Relaxed crystal structures

LiPuPt (P63/mmc), relaxed in PBE:
{"group": "P6_3/mmc", "cell": {"a": 4.436, "c": 6.787}, "sites": [["Pu", "2a", 0, 0, 0], ["Pt", "2c", "1/3", "2/3", 0.25], ["Li", "2d", "1/3", "2/3", 0.75]]}

PuPt2 (Fd-3m), relaxed in PBE:
{"group": "Fd-3m", "origin": 2, "cell": {"a": 7.723}, "sites": [["Pu", "8a", 0.125, 0.125, 0.125], ["Pt", "16d", 0.5, 0.5, 0.5]]}

PuPtAu (Imma), relaxed in PBE:
{"group": "Imma", "cell": {"a": 5.536, "b": 5.629, "c": 7.833}, "sites": [["Pu", "4e", 0, 0.25, 0.1314], ["Pt", "4b", 0, 0, 0.5], ["Au", "4d", 0.25, 0.25, 0.75]]}

Pu2Pt3Ga (R-3m), relaxed in PBE:
{"group": "R-3m", "cell": {"a": 5.587, "c": 12.685}, "sites": [["Pu", "6c", 0, 0, 0.3806], ["Pt", "9d", 0.5, 0, 0.5], ["Ga", "3a", 0, 0, 0]]}

PuPtZn (Imma), relaxed in PBE:
{"group": "Imma", "cell": {"a": 5.276, "b": 5.624, "c": 7.63}, "sites": [["Pu", "4e", 0, 0.25, 0.1322], ["Pt", "4b", 0, 0, 0.5], ["Zn", "4d", 0.25, 0.25, 0.75]]}
